Relaxed structures from a DFT study of these cases:
- a regular Si-Si bond with added NH near the interface of nitrided SiO2 on Si(001)
- a regular Si-Si bond near the interface of nitrided SiO2 on Si(001)

They can include metastable forms and reference structures, such as a clean host or a free molecule. Learned potentials proposed many of the starting structures, and made any amorphous part.

A periodic cell (H6N10O79Si169, charge -2), relaxed in r2SCAN:
264
Lattice="12.1738 0 0 0 12.1738 0 0.1774 0.0424 29.7856" pbc="T T T"
O 0.761 5.762 0.127
O 4.866 9.851 0.145
O 7.221 2.594 0.268
Si 10.705 11.721 0.346
Si 1.62 0.286 0.376
Si 8.769 3.048 0.56
O 1.309 3.383 0.602
Si 4.045 5.379 0.551
Si 10.78 7.868 0.596
Si 6.363 10.36 0.613
Si 5.794 1.917 0.667
Si 8.504 6.998 0.734
Si 3.428 9.279 0.73
Si 0.076 6.327 1.564
Si 9.795 1.261 1.736
Si 1.42 2.207 1.744
Si 10.947 9.865 1.799
Si 4.868 3.664 1.905
Si 8.621 4.965 1.881
Si 3.767 7.287 1.871
Si 7.351 8.641 1.904
Si 6.114 0.036 1.995
Si 2.426 10.934 1.97
Si 11.652 1.849 3.09
Si 10.564 5.451 3.09
Si 1.843 6.75 3.115
Si 8.032 0.618 3.214
Si 3.083 2.975 3.242
Si 6.752 4.326 3.198
Si 5.562 7.919 3.243
Si 9.174 9.276 3.24
Si 0.595 10.301 3.237
Si 4.249 11.642 3.297
Si 9.856 7.324 4.448
Si 0.037 0.031 4.515
Si 7.386 2.475 4.532
Si 11.053 3.653 4.517
Si 2.442 4.885 4.479
Si 6.153 6.108 4.608
Si 1.253 8.503 4.577
Si 4.9 9.759 4.569
Si 3.704 1.252 4.681
Si 8.58 11.024 4.655
Si 1.839 0.626 5.943
Si 5.577 1.865 5.947
Si 9.211 3.087 5.893
Si 0.667 4.279 5.902
Si 4.277 5.489 5.885
Si 8.025 6.73 5.88
Si 11.602 7.919 5.914
Si 3.084 9.136 5.927
Si 6.724 10.382 5.94
Si 10.429 11.619 5.955
Si 6.141 0.028 7.3
Si 9.803 1.273 7.282
Si 1.265 2.472 7.286
Si 4.921 3.692 7.274
Si 8.597 4.909 7.254
Si 0.047 6.101 7.266
Si 3.694 7.305 7.271
Si 7.369 8.538 7.252
Si 11.018 9.757 7.274
Si 2.472 10.966 7.281
Si 7.982 0.634 8.633
Si 3.098 3.073 8.642
Si 6.755 4.315 8.616
Si 10.408 5.516 8.634
Si 1.868 6.707 8.641
Si 5.536 7.923 8.61
Si 9.183 9.156 8.626
Si 0.666 10.355 8.647
Si 4.298 11.587 8.639
Si 11.618 1.876 8.653
Si 12.231 0.023 9.983
Si 3.678 1.237 9.998
Si 7.367 2.473 9.966
Si 11.025 3.71 10.003
Si 2.501 4.901 10.02
Si 6.145 6.128 10.011
Si 9.788 7.336 10.005
Si 1.268 8.531 10.01
Si 4.909 9.741 9.983
Si 8.579 10.976 9.999
Si 5.53 1.856 11.299
Si 9.188 3.099 11.323
Si 6.734 10.357 11.335
Si 10.419 11.584 11.341
Si 1.858 0.618 11.375
Si 0.677 4.282 11.378
Si 4.324 5.548 11.39
Si 7.965 6.727 11.381
Si 11.608 7.953 11.367
Si 3.097 9.129 11.369
Si 6.091 0.02 12.645
Si 9.84 1.277 12.636
Si 4.969 3.683 12.661
Si 8.578 4.887 12.726
Si 12.242 6.129 12.706
Si 7.341 8.553 12.732
Si 11.003 9.779 12.745
Si 2.447 10.934 12.72
Si 1.271 2.444 12.753
Si 3.717 7.361 12.813
Si 7.968 0.684 13.879
Si 3.183 3.05 14.018
Si 10.432 5.494 14.047
Si 4.271 11.562 14.043
Si 11.602 1.828 14.12
Si 6.748 4.267 14.089
Si 1.842 6.72 14.136
Si 9.155 9.197 14.088
Si 0.654 10.315 14.147
Si 5.569 7.982 14.188
Si 8.487 11.122 15.314
Si 3.741 1.226 15.389
Si 7.361 2.39 15.363
Si 2.536 4.835 15.37
Si 9.785 7.306 15.362
Si 11.021 3.722 15.463
Si 6.154 6.052 15.491
Si 12.218 12.129 15.495
Si 1.198 8.498 15.584
Si 4.95 9.883 15.552
Si 5.734 1.282 16.641
Si 1.834 0.901 16.722
Si 9.243 2.811 16.685
Si 0.869 3.876 16.684
Si 4.172 5.821 16.736
Si 7.929 6.968 16.707
Si 6.587 11.224 16.718
Si 10.202 11.889 16.699
Si 3.19 8.885 16.8
Si 11.4 8.024 16.877
H 10.837 9.394 16.949
O 7.256 8.485 17.027
O 3.712 7.356 17.072
N 10.037 1.372 17.168
O 1.308 2.382 17.259
H 10.725 1.572 17.894
H 5.555 1.846 18.008
O 0.746 4.869 17.979
O 2.281 12.162 18.025
O 8.771 3.474 18.153
O 4.232 5.164 18.243
N 9.942 11.127 18.269
N 3.024 9.499 18.449
O 0.419 10.407 18.427
N 7.164 10.797 18.384
Si 7.047 9.085 18.531
Si 1.952 10.789 18.824
Si 8.402 6.646 18.999
O 5.576 8.697 19.052
Si 8.48 11.647 19.096
Si 11.192 7.417 19.246
Si 11.199 10.482 19.248
O 8.218 1.098 19.29
O 8.128 8.238 19.425
Si 8.308 2.712 19.519
O 7.149 5.78 19.537
Si 0.844 5.186 19.552
Si 4.072 8.734 19.608
Si 3.8 5.595 19.749
N 9.944 6.166 19.664
O 0.423 6.747 19.759
O 6.837 3.231 20.012
O 3.679 7.197 19.963
O 2.343 4.956 20.108
N 10.98 8.946 20.101
O 11.876 4.294 20.287
O 1.971 11.037 20.424
O 11.322 11.657 20.391
Si 6.528 4.724 20.578
O 8.734 11.159 20.634
Si 10.356 4.767 20.687
O 4.936 4.955 20.717
N 9.38 3.274 20.787
O 4.054 9.619 20.978
Si 10.077 11.643 21.433
Si 2.922 10.573 21.641
Si 10.74 8.966 21.824
O 7.344 5.018 21.955
O 9.851 0.873 22.108
O 10.491 5.32 22.231
Si 9.314 2.375 22.3
O 9.433 8.141 22.292
O 3.479 11.938 22.303
O 10.474 10.459 22.435
O 12.041 8.441 22.639
O 2.165 9.704 22.762
O 7.851 2.221 23.026
O 5.85 0.491 23.09
O 10.382 2.994 23.33
Si 7.043 5.648 23.409
Si 10.989 4.473 23.523
O 5.446 5.52 23.482
Si 4.31 0.308 23.563
O 0.425 4.423 23.599
O 7.412 7.217 23.582
Si 0.963 9.1 23.635
Si 8.734 8.149 23.763
Si 6.992 1.22 23.988
O 2.894 5.242 24.007
O 3.857 1.764 24.152
O 8.395 9.644 24.316
O 7.789 4.772 24.549
O 7.93 0.068 24.573
Si 4.366 5.427 24.648
O 1.469 7.916 24.609
O 0.385 10.274 24.57
Si 1.569 4.633 24.712
H 9.635 7.509 24.712
O 4.152 11.383 24.742
O 10.374 5.025 24.907
O 10.301 11.444 25.078
O 6.187 1.956 25.229
Si 8.746 10.992 25.164
Si 4.627 2.45 25.439
O 1.885 3.289 25.54
O 4.658 4.074 25.491
O 4.514 6.784 25.512
Si 8.98 4.63 25.648
Si 11.674 10.919 25.745
O 1.079 5.646 25.848
O 5.365 9.383 25.89
Si 0.908 7.222 25.963
Si 4.358 10.643 26.149
O 9.056 3.131 26.249
O 11.512 7.459 26.207
Si 5.271 7.857 26.47
O 0.366 12.057 26.485
O 2.98 9.984 26.712
O 8.38 10.759 26.714
O 6.752 7.348 26.783
N 3.772 2.036 26.892
O 8.728 5.646 26.855
O 11.264 9.884 26.906
Si 2.291 2.933 27.075
O 1.714 7.752 27.242
O 9.223 8.192 27.239
O 4.854 11.743 27.244
Si 10.82 8.402 27.322
O 10.797 1.478 27.455
Si 8.156 7.006 27.491
Si 9.396 2.257 27.587
O 1.146 2.028 27.721
Si 2.874 8.727 27.746
Si 12.245 0.842 27.767
N 8.232 1.041 27.847
H 7.267 1.348 27.842
O 4.309 7.953 27.77
O 2.349 4.252 28.033
Si 4.21 0.841 28.051
Si 8.449 11.544 28.134
O 9.546 3.305 28.827
O 11.36 8.075 28.787
O 9.873 11.33 28.894
O 2.941 0.405 28.954
O 5.35 1.48 29.002
O 7.296 10.844 29.02
O 7.936 6.799 29.057
H 5.121 5.61 29.166
O 2.564 9.186 29.243
N 0.215 0.107 29.339
Si 2.105 4.697 29.603

A periodic cell (H6N10O79Si169, charge +2), relaxed in r2SCAN:
264
Lattice="12.1738 0 0 0 12.1738 0 0.1774 0.0424 29.7856" pbc="T T T"
O 0.757 5.757 0.138
O 4.867 9.843 0.183
O 7.226 2.576 0.328
Si 10.704 11.725 0.323
Si 1.621 0.274 0.355
Si 8.772 3.046 0.544
Si 4.044 5.38 0.535
O 1.311 3.395 0.634
Si 10.781 7.881 0.588
Si 6.366 10.366 0.596
Si 5.786 1.904 0.651
Si 8.497 6.994 0.716
Si 3.416 9.273 0.71
Si 0.089 6.339 1.553
Si 9.805 1.261 1.744
Si 1.424 2.206 1.748
Si 10.944 9.876 1.815
Si 4.867 3.669 1.902
Si 8.62 4.963 1.892
Si 3.764 7.28 1.878
Si 7.356 8.64 1.905
Si 6.107 0.032 2.013
Si 2.423 10.932 1.973
Si 11.656 1.841 3.099
Si 10.569 5.439 3.085
Si 1.845 6.758 3.122
Si 8.034 0.615 3.21
Si 3.096 2.97 3.246
Si 6.749 4.318 3.192
Si 5.562 7.919 3.236
Si 9.168 9.285 3.244
Si 0.595 10.308 3.243
Si 4.245 11.635 3.299
Si 0.041 0.031 4.542
Si 7.385 2.474 4.542
Si 11.069 3.651 4.526
Si 2.442 4.886 4.492
Si 9.865 7.321 4.45
Si 6.16 6.104 4.602
Si 1.259 8.506 4.59
Si 4.907 9.753 4.58
Si 3.707 1.249 4.692
Si 8.581 11.028 4.667
Si 5.583 1.855 5.949
Si 9.22 3.078 5.885
Si 0.674 4.278 5.913
Si 4.282 5.491 5.879
Si 8.034 6.719 5.867
Si 11.606 7.923 5.919
Si 3.089 9.136 5.93
Si 6.727 10.384 5.944
Si 1.845 0.625 5.954
Si 10.433 11.612 5.961
Si 6.144 0.025 7.319
Si 9.81 1.269 7.293
Si 1.271 2.47 7.302
Si 4.924 3.689 7.278
Si 8.61 4.903 7.264
Si 0.056 6.103 7.279
Si 3.699 7.303 7.282
Si 7.386 8.533 7.256
Si 11.024 9.755 7.293
Si 2.481 10.963 7.29
Si 7.99 0.631 8.641
Si 3.105 3.073 8.648
Si 6.759 4.311 8.618
Si 10.413 5.516 8.642
Si 1.874 6.706 8.648
Si 5.548 7.918 8.611
Si 9.188 9.154 8.639
Si 4.304 11.585 8.649
Si 11.625 1.872 8.658
Si 0.677 10.349 8.653
Si 0.065 0.017 9.984
Si 3.685 1.234 10.001
Si 7.372 2.467 9.966
Si 11.034 3.707 10.003
Si 2.508 4.898 10.025
Si 6.153 6.122 10.01
Si 9.792 7.335 10.011
Si 1.275 8.526 10.019
Si 4.92 9.738 9.984
Si 8.585 10.974 10.005
Si 5.537 1.855 11.305
Si 9.195 3.102 11.321
Si 6.743 10.354 11.34
Si 10.431 11.579 11.342
Si 1.869 0.614 11.376
Si 0.682 4.282 11.383
Si 4.324 5.547 11.393
Si 7.968 6.727 11.38
Si 11.61 7.949 11.372
Si 3.108 9.12 11.369
Si 9.845 1.272 12.627
Si 1.277 2.44 12.743
Si 4.975 3.681 12.663
Si 8.582 4.887 12.722
Si 12.246 6.127 12.708
Si 7.343 8.551 12.739
Si 11.004 9.773 12.747
Si 2.455 10.93 12.714
Si 6.096 12.191 12.653
Si 3.725 7.36 12.819
Si 7.985 0.684 13.883
Si 3.182 3.047 14.017
Si 10.428 5.495 14.05
Si 4.276 11.557 14.04
Si 11.61 1.822 14.11
Si 6.752 4.276 14.091
Si 1.843 6.727 14.134
Si 9.159 9.187 14.087
Si 0.663 10.308 14.135
Si 5.569 7.985 14.197
Si 7.361 2.394 15.348
Si 8.49 11.109 15.305
Si 3.749 1.224 15.381
Si 11.026 3.712 15.447
Si 2.539 4.838 15.354
Si 9.791 7.303 15.368
Si 6.164 6.058 15.494
Si 12.219 12.123 15.478
Si 1.194 8.502 15.587
Si 4.955 9.883 15.556
Si 5.74 1.288 16.64
Si 1.837 0.887 16.722
Si 9.248 2.807 16.694
Si 0.874 3.879 16.69
Si 4.172 5.817 16.744
Si 7.933 6.975 16.728
Si 6.595 11.223 16.718
Si 10.208 11.871 16.702
Si 3.186 8.889 16.81
Si 11.401 8.034 16.885
H 10.843 9.412 16.885
O 3.712 7.355 17.018
O 7.263 8.495 17.013
N 10.046 1.363 17.139
O 1.315 2.377 17.215
H 10.6 1.518 17.981
H 5.561 1.87 17.996
O 0.757 4.876 17.962
O 2.281 12.142 18.004
O 8.782 3.47 18.142
O 4.221 5.161 18.236
N 9.939 11.125 18.259
N 3.013 9.491 18.443
O 0.408 10.41 18.415
N 7.163 10.803 18.368
Si 7.039 9.089 18.528
Si 1.941 10.779 18.831
Si 8.396 6.653 19.025
O 5.561 8.703 19.017
Si 8.476 11.653 19.098
O 8.226 1.107 19.252
Si 11.186 7.426 19.266
Si 11.197 10.485 19.259
O 8.12 8.249 19.421
Si 8.306 2.719 19.524
Si 0.841 5.189 19.55
O 7.14 5.779 19.529
Si 4.069 8.734 19.615
N 9.941 6.176 19.662
O 0.424 6.753 19.738
Si 3.795 5.591 19.755
O 3.678 7.195 19.942
O 6.832 3.236 19.991
O 2.338 4.952 20.097
N 10.974 8.953 20.104
O 11.865 4.294 20.255
O 1.963 11.03 20.422
O 11.309 11.671 20.382
Si 6.523 4.723 20.581
O 8.73 11.166 20.628
Si 10.355 4.767 20.687
O 4.932 4.951 20.711
N 9.374 3.28 20.783
O 4.051 9.624 20.972
Si 10.071 11.654 21.437
Si 2.919 10.574 21.648
Si 10.733 8.971 21.837
O 7.342 5.022 21.95
O 9.837 0.884 22.104
O 10.501 5.326 22.22
Si 9.302 2.384 22.306
O 9.425 8.146 22.292
O 3.473 11.941 22.3
O 10.471 10.469 22.434
O 12.038 8.444 22.638
O 2.166 9.698 22.763
O 7.836 2.231 23.021
O 5.844 0.491 23.093
O 10.367 3.007 23.333
Si 7.033 5.651 23.406
Si 10.99 4.481 23.518
O 5.439 5.508 23.483
Si 4.302 0.315 23.559
O 0.423 4.42 23.595
O 7.397 7.221 23.577
Si 0.963 9.094 23.636
Si 8.717 8.154 23.761
Si 6.985 1.225 23.984
O 2.888 5.237 24.017
O 3.854 1.772 24.151
O 8.381 9.651 24.31
O 7.787 4.78 24.548
O 7.933 0.084 24.579
O 1.462 7.909 24.614
O 0.383 10.264 24.578
Si 1.561 4.628 24.712
Si 4.362 5.423 24.651
H 9.613 7.519 24.72
O 4.138 11.397 24.747
O 10.376 5.046 24.899
O 10.295 11.44 25.091
O 6.188 1.956 25.238
Si 8.737 10.996 25.152
Si 4.629 2.454 25.431
O 1.866 3.28 25.547
O 4.648 4.075 25.508
O 4.514 6.778 25.522
Si 8.985 4.646 25.633
Si 11.671 10.915 25.742
O 1.069 5.635 25.856
O 5.355 9.382 25.888
Si 0.902 7.212 25.962
Si 4.349 10.64 26.139
O 9.068 3.145 26.243
O 11.506 7.456 26.222
Si 5.266 7.857 26.466
O 0.363 12.059 26.487
O 2.97 9.99 26.717
O 8.363 10.759 26.709
O 6.748 7.362 26.804
N 3.771 2.031 26.894
O 8.734 5.652 26.855
O 11.267 9.896 26.928
Si 2.292 2.925 27.066
O 1.705 7.742 27.25
O 9.224 8.201 27.285
Si 10.822 8.411 27.322
O 4.854 11.728 27.254
O 10.806 1.494 27.496
Si 8.156 7.007 27.483
H 7.276 1.336 27.649
Si 9.4 2.27 27.567
Si 2.866 8.722 27.729
Si 12.252 0.848 27.753
N 8.232 1.056 27.832
O 1.167 2.019 27.758
O 4.306 7.959 27.778
Si 4.21 0.833 28.034
O 2.348 4.243 28.04
Si 8.439 11.559 28.109
O 9.536 3.314 28.828
O 11.368 8.094 28.802
O 9.852 11.347 28.906
O 2.956 0.394 28.974
O 5.341 1.47 29.009
O 7.294 10.865 29.026
O 7.936 6.777 29.061
H 5.145 5.627 29.175
O 2.556 9.18 29.242
N 0.218 0.102 29.348
Si 2.1 4.691 29.59

A periodic cell (H6N10O79Si169, charge -2), relaxed in r2SCAN:
264
Lattice="12.1738 0 0 0 12.1738 0 0.1774 0.0424 29.7856" pbc="T T T"
O 0.739 5.767 0.125
O 4.855 9.851 0.165
O 7.213 2.594 0.298
Si 10.696 11.717 0.343
Si 1.614 0.287 0.377
Si 8.762 3.046 0.564
O 1.278 3.407 0.638
Si 4.027 5.383 0.554
Si 10.762 7.884 0.6
Si 6.356 10.362 0.613
Si 5.781 1.916 0.668
Si 8.483 7 0.737
Si 3.41 9.283 0.726
Si 0.067 6.338 1.558
Si 9.787 1.256 1.737
Si 1.407 2.209 1.751
Si 10.936 9.875 1.818
Si 4.851 3.665 1.902
Si 8.606 4.964 1.886
Si 3.749 7.292 1.874
Si 7.34 8.645 1.91
Si 6.101 0.037 2
Si 2.414 10.935 1.973
Si 11.639 1.842 3.101
Si 10.553 5.443 3.092
Si 1.829 6.756 3.123
Si 8.021 0.615 3.219
Si 3.075 2.973 3.25
Si 6.734 4.324 3.2
Si 5.548 7.918 3.246
Si 9.155 9.288 3.252
Si 0.588 10.303 3.252
Si 4.236 11.643 3.3
Si 9.845 7.33 4.448
Si 0.028 0.028 4.532
Si 7.374 2.474 4.533
Si 11.049 3.649 4.522
Si 2.423 4.886 4.487
Si 6.141 6.105 4.603
Si 1.242 8.506 4.589
Si 4.89 9.761 4.571
Si 3.694 1.247 4.684
Si 8.568 11.03 4.667
Si 1.83 0.627 5.95
Si 5.567 1.856 5.945
Si 9.201 3.079 5.891
Si 0.655 4.278 5.913
Si 4.264 5.489 5.885
Si 8.018 6.723 5.874
Si 11.587 7.923 5.92
Si 3.077 9.136 5.928
Si 6.71 10.382 5.946
Si 10.42 11.619 5.962
Si 6.128 0.026 7.316
Si 9.793 1.269 7.293
Si 1.249 2.468 7.296
Si 4.906 3.68 7.269
Si 8.591 4.904 7.264
Si 12.204 6.103 7.271
Si 3.687 7.306 7.277
Si 7.366 8.538 7.258
Si 11.008 9.761 7.287
Si 2.467 10.966 7.279
Si 7.972 0.629 8.646
Si 3.086 3.063 8.642
Si 6.738 4.298 8.613
Si 10.4 5.509 8.648
Si 1.857 6.706 8.633
Si 5.532 7.922 8.624
Si 9.173 9.156 8.64
Si 0.664 10.356 8.645
Si 11.606 1.872 8.664
Si 4.283 11.588 8.65
Si 12.226 0.016 9.988
Si 3.663 1.235 10.009
Si 7.353 2.464 9.973
Si 11.008 3.7 10.019
Si 2.489 4.898 10.001
Si 6.129 6.107 9.998
Si 9.771 7.331 10.009
Si 1.268 8.533 10.002
Si 4.908 9.753 9.998
Si 8.569 10.975 10.012
Si 5.507 1.869 11.309
Si 9.168 3.096 11.342
Si 10.419 11.573 11.347
Si 1.84 0.627 11.394
Si 0.682 4.273 11.371
Si 4.299 5.534 11.376
Si 7.953 6.671 11.367
Si 11.612 7.948 11.352
Si 3.082 9.137 11.38
Si 6.729 10.37 11.365
Si 9.833 1.26 12.638
Si 6.095 0.058 12.683
Si 4.994 3.711 12.668
Si 12.239 6.12 12.684
Si 7.304 8.494 12.691
Si 10.99 9.752 12.741
Si 2.426 10.947 12.743
Si 1.256 2.455 12.778
Si 8.517 4.854 12.769
Si 3.705 7.357 12.8
Si 8.003 0.646 13.914
Si 3.194 3.067 14.004
Si 10.451 5.439 14.008
Si 9.147 9.034 14.014
Si 11.565 1.86 14.134
Si 1.829 6.729 14.12
Si 4.266 11.574 14.052
Si 6.767 4.068 14.165
Si 5.553 7.938 14.181
Si 0.61 10.347 14.171
Si 8.462 10.913 15.164
Si 3.812 1.267 15.398
Si 2.524 4.846 15.365
Si 6.168 5.987 15.423
Si 9.765 7.197 15.352
Si 12.173 0.023 15.512
Si 10.94 3.708 15.52
Si 4.952 9.853 15.52
Si 1.173 8.51 15.581
Si 7.891 2.148 15.74
Si 10.039 11.87 16.548
Si 5.857 1.272 16.618
Si 6.615 11.178 16.629
Si 1.86 0.933 16.703
N 9.176 1.181 16.665
Si 0.832 3.899 16.667
Si 8.843 4.127 16.685
Si 4.2 5.825 16.699
Si 7.976 6.704 16.73
Si 11.358 8.017 16.847
Si 3.189 8.883 16.779
H 10.78 9.386 16.904
O 3.712 7.355 17.036
O 7.263 8.347 16.998
O 1.327 2.413 17.219
H 9.577 1.778 17.38
H 5.575 1.617 18.043
O 0.717 4.877 17.975
O 2.303 12.18 17.997
O 4.267 5.179 18.215
N 9.988 11.264 18.202
O 8.988 3.576 18.3
N 7.23 10.795 18.279
Si 7.09 9.069 18.44
N 3.037 9.511 18.423
O 0.436 10.437 18.379
Si 1.968 10.806 18.791
Si 8.423 6.692 19.028
O 5.61 8.766 19.026
Si 8.5 11.716 19.008
Si 11.197 7.454 19.227
Si 11.209 10.554 19.184
O 8.279 1.165 19.301
O 8.164 8.292 19.408
Si 0.851 5.23 19.538
Si 8.377 2.772 19.553
O 7.158 5.87 19.621
Si 4.111 8.762 19.576
Si 3.826 5.617 19.716
N 9.964 6.218 19.716
O 0.445 6.801 19.72
O 3.732 7.221 19.931
O 6.88 3.281 19.986
N 10.984 9.006 20.047
O 2.358 5.002 20.072
O 11.903 4.365 20.336
O 1.979 11.052 20.396
O 11.334 11.696 20.362
Si 6.537 4.751 20.584
O 8.747 11.2 20.551
Si 10.374 4.811 20.723
O 4.939 4.96 20.706
N 9.405 3.314 20.862
O 4.06 9.634 20.961
Si 10.068 11.681 21.376
Si 2.921 10.578 21.613
Si 10.722 9.013 21.762
O 7.329 4.987 21.99
O 9.845 0.886 22.113
O 9.42 8.177 22.242
Si 9.331 2.39 22.334
O 10.485 5.345 22.285
O 3.47 11.938 22.304
O 10.445 10.495 22.392
O 12.014 8.481 22.6
O 2.159 9.71 22.741
O 5.843 0.516 23.086
O 7.866 2.229 23.069
O 10.389 2.993 23.391
Si 7.05 5.65 23.423
O 5.451 5.557 23.514
Si 4.305 0.319 23.551
O 0.419 4.439 23.629
Si 10.982 4.481 23.557
O 7.448 7.21 23.595
Si 0.939 9.119 23.596
Si 8.764 8.158 23.726
Si 6.987 1.226 23.995
O 2.897 5.234 24.008
O 3.845 1.77 24.156
O 8.403 9.637 24.318
O 0.377 10.295 24.548
O 7.895 0.056 24.597
O 7.78 4.774 24.58
O 1.419 7.93 24.589
Si 1.572 4.641 24.722
Si 4.361 5.432 24.66
H 9.699 7.534 24.656
O 4.164 11.4 24.745
O 10.374 5.028 24.953
O 10.287 11.461 25.085
O 6.177 1.953 25.245
Si 8.737 10.988 25.157
Si 4.62 2.453 25.437
O 4.65 4.076 25.504
O 4.478 6.784 25.543
O 1.872 3.293 25.556
Si 8.973 4.628 25.666
Si 11.663 10.92 25.726
O 1.12 5.664 25.867
O 5.356 9.384 25.898
Si 0.898 7.235 25.953
Si 4.36 10.654 26.145
O 11.499 7.423 26.235
O 9.043 3.125 26.268
Si 5.251 7.86 26.478
O 0.355 12.046 26.494
O 2.976 10.013 26.715
O 8.377 10.749 26.715
O 6.727 7.342 26.801
N 3.763 2.035 26.898
O 8.709 5.631 26.888
O 11.255 9.869 26.88
Si 2.283 2.927 27.08
O 1.691 7.795 27.232
O 9.207 8.184 27.243
Si 10.805 8.397 27.314
O 4.857 11.743 27.256
O 10.793 1.475 27.481
Si 8.138 7.001 27.493
Si 9.39 2.252 27.595
O 1.145 2.018 27.739
Si 2.859 8.752 27.739
Si 12.24 0.834 27.768
H 7.263 1.331 27.799
O 4.291 7.974 27.784
N 8.229 1.034 27.863
Si 4.206 0.842 28.05
O 2.337 4.239 28.054
Si 8.444 11.535 28.128
O 9.541 3.301 28.84
O 11.332 8.104 28.799
O 9.866 11.315 28.9
O 2.943 0.408 28.971
O 5.343 1.483 29.007
O 7.294 10.838 29.026
O 7.917 6.811 29.067
H 5.1 5.622 29.169
O 2.546 9.203 29.244
N 0.211 0.1 29.349
Si 2.085 4.698 29.609
